Relaxed structures from a DFT study of P substituting for Ni at the coincidence interface of NiAl(110) with Si-terminated 3C-SiC(111)

They can include metastable forms and reference structures, such as a clean host or a free molecule. Learned potentials proposed many of the starting structures, and made any amorphous part.

A slab (Al60C56Ni59PSi56, net moment 13.5 μB), relaxed in r2SCAN with the first 48 atoms held:
232
Lattice="0 8.0993 0 -14.3177 0 0 0 0 33.24" pbc="T T F"
Si -14.271 0.016 14.029
Si -2.995 0.574 14.04
Si -0.983 2.911 14
Si -4.018 3.498 13.998
Si -13.252 5.197 14.044
Si -1.98 5.768 14.022
Si -5.034 6.35 14.031
Si -8.126 6.944 14.022
Si -6.059 1.154 14.105
Si -9.154 1.729 14.142
Si -12.248 2.318 14.051
Si -7.07 4.089 14.058
Si -10.185 4.643 14.057
Si -11.228 7.547 14.056
C -2.678 2.324 14.635
C -5.705 2.917 14.592
C -0.622 4.632 14.622
C -3.672 5.217 14.618
C -12.92 6.954 14.571
C -1.64 7.537 14.625
C -4.682 0.003 14.721
C -10.888 1.192 14.744
C -13.958 1.771 14.692
C -8.787 3.513 14.713
C -11.867 4.051 14.686
C -6.752 5.821 14.674
C -9.829 6.373 14.699
C -7.776 0.564 14.789
Al -10.721 2.905 16.445
Ni -0.546 0.825 16.458
Ni -3.714 1.017 16.47
Al -13.605 2.851 16.503
Al -2.242 3.004 16.506
Al -5.167 3.062 16.527
Ni -9.293 4.966 16.465
Al -13.447 6.874 16.506
Al -2.092 6.977 16.52
Al -7.948 3.015 16.563
Ni -12.108 4.766 16.646
Ni -0.666 4.854 16.634
Ni -3.642 5.084 16.633
Ni -6.503 5.178 16.638
Al -10.624 6.894 16.598
Al -7.863 7.052 16.592
Al -5.022 7.127 16.579
Ni -11.882 0.852 16.651
Ni -6.678 0.978 16.685
Ni -9.283 0.918 16.761
Si -3.043 0.544 6.5
Si -6.114 1.128 6.512
Si -9.175 1.708 6.521
Si -12.237 2.284 6.515
Si -0.993 2.858 6.504
Si -4.071 3.438 6.506
Si -7.136 4.019 6.519
Si -10.193 4.599 6.524
Si -13.257 5.174 6.511
Si -2.016 5.751 6.498
Si -5.091 6.333 6.503
Si -8.155 6.916 6.517
Si -11.215 7.493 6.516
Si -14.284 8.065 6.504
C -7.809 0.558 7.125
C -10.873 1.135 7.125
C -13.941 1.709 7.106
C -2.698 2.289 7.099
C -5.767 2.869 7.12
C -8.83 3.448 7.134
C -11.892 4.025 7.123
C -0.644 4.603 7.098
C -3.719 5.183 7.098
C -6.787 5.764 7.114
C -9.85 6.344 7.125
C -12.915 6.918 7.112
C -1.67 7.495 7.097
C -4.743 8.076 7.104
Si -7.803 0.566 9.028
Si -10.869 1.142 9.027
Si -13.94 1.716 9.009
Si -2.696 2.295 9.003
Si -5.763 2.875 9.024
Si -8.825 3.454 9.037
Si -11.888 4.032 9.027
Si -0.641 4.611 9.002
Si -3.714 5.191 9.002
Si -6.782 5.771 9.017
Si -9.846 6.351 9.027
Si -12.912 6.924 9.015
Si -1.667 7.501 9.002
Si -4.738 8.082 9.009
C -12.569 0.569 9.634
C -1.327 1.146 9.613
C -4.396 1.723 9.628
C -13.592 3.457 9.622
C -2.343 4.041 9.605
C -5.414 4.623 9.625
C -8.479 5.201 9.642
C -11.542 5.778 9.64
C -0.295 6.355 9.62
C -3.368 6.933 9.616
C -6.436 7.513 9.634
C -9.501 8.096 9.649
C -7.46 2.303 9.659
C -10.523 2.88 9.658
Si -9.499 0.006 11.547
Si -12.573 0.575 11.53
Si -1.328 1.154 11.508
Si -4.392 1.729 11.529
Si -13.593 3.47 11.517
Si -2.34 4.053 11.498
Si -5.406 4.628 11.521
Si -8.472 5.2 11.536
Si -11.544 5.78 11.538
Si -0.29 6.361 11.52
Si -3.358 6.941 11.515
Si -6.425 7.522 11.53
Si -7.452 2.308 11.567
Si -10.519 2.886 11.561
C -14.276 0.018 12.13
C -3.024 0.584 12.137
C -0.978 2.897 12.111
C -4.033 3.478 12.105
C -13.239 5.202 12.132
C -1.99 5.793 12.116
C -5.059 6.376 12.135
C -8.13 6.952 12.147
C -6.09 1.149 12.18
C -9.153 1.736 12.214
C -12.23 2.316 12.158
C -7.106 4.06 12.154
C -10.17 4.632 12.162
C -11.192 7.53 12.16
Al -2.137 0.93 18.431
Ni -0.648 6.976 18.446
Al -13.551 0.884 18.5
Al -5.043 0.975 18.532
Ni -0.718 2.918 18.517
Ni -6.509 3.006 18.523
Ni -3.637 2.979 18.47
Al -2.14 4.976 18.546
Ni -12.103 6.946 18.509
Ni -3.556 7.027 18.524
Ni -12.132 2.88 18.566
Ni -9.334 2.94 18.558
Al -13.566 4.925 18.568
Al -10.7 4.936 18.577
Al -7.907 4.995 18.582
Al -5.038 5.019 18.578
Ni -9.278 7.006 18.607
Ni -6.458 7.06 18.611
Al -10.704 0.904 18.681
Al -7.901 0.955 18.7
Ni -3.56 0.924 20.491
Ni -0.706 0.939 20.488
Al -2.147 2.943 20.537
Al -2.122 7.009 20.538
Ni -12.176 0.934 20.61
Ni -6.426 0.918 20.616
Al -13.59 2.942 20.586
Al -10.73 2.953 20.643
Al -7.891 2.961 20.632
Al -5.018 2.953 20.567
Ni -12.164 4.97 20.58
Ni -9.309 4.996 20.601
Ni -6.444 4.981 20.582
Ni -3.565 4.971 20.57
Ni -0.703 4.969 20.572
Al -13.594 6.999 20.55
Al -10.745 6.991 20.613
Al -7.864 7 20.639
Al -4.985 7.009 20.584
Ni -9.312 0.913 20.711
Al -2.139 0.925 22.547
Al -13.619 0.932 22.593
Al -7.845 0.927 22.646
Al -4.976 0.929 22.585
Ni -6.435 2.941 22.636
Ni -3.552 2.955 22.584
Ni -0.714 2.957 22.616
Al -13.595 4.972 22.604
Al -10.746 4.973 22.623
Al -7.864 4.967 22.616
Al -5 4.967 22.592
Al -2.139 4.975 22.584
Ni -12.198 7.01 22.61
Ni -9.309 7.008 22.645
Ni -6.401 6.995 22.632
Ni -3.561 6.991 22.615
Ni -0.72 6.995 22.585
Al -10.765 0.927 22.655
Ni -12.158 2.95 22.7
Ni -9.318 2.935 22.734
Ni -9.297 0.884 24.62
Ni -6.411 0.945 24.629
Ni -3.563 0.921 24.596
Ni -0.733 0.923 24.591
Al -13.617 2.949 24.646
Al -2.144 2.949 24.612
Al -4.965 2.951 24.594
Ni -12.162 4.963 24.646
Ni -9.298 5.014 24.601
Ni -6.425 4.955 24.614
Ni -3.571 4.98 24.611
Ni -0.725 4.97 24.608
Al -13.625 6.997 24.608
Al -10.752 6.998 24.632
Al -7.832 6.998 24.625
Al -4.996 6.999 24.637
Al -2.145 6.998 24.613
Ni -12.179 0.931 24.657
Al -7.891 2.95 24.732
Al -10.702 2.949 24.818
Ni -6.302 2.95 26.519
Ni -3.549 2.951 26.538
Ni -12.233 6.998 26.521
Ni -9.245 7.001 26.529
Ni -3.564 6.998 26.546
Ni -0.748 6.996 26.535
Ni -0.745 2.949 26.552
Ni -6.399 7.004 26.562
Al -10.748 0.827 26.731
Al -13.659 0.897 26.745
Al -7.841 0.942 26.692
Al -2.151 0.922 26.739
Ni -12.321 2.943 26.679
Al -13.649 4.997 26.742
Al -7.841 4.961 26.688
Al -2.151 4.975 26.739
Al -10.744 5.073 26.73
Al -4.973 0.919 26.757
Al -4.984 4.981 26.755
P -10.361 2.952 27.75
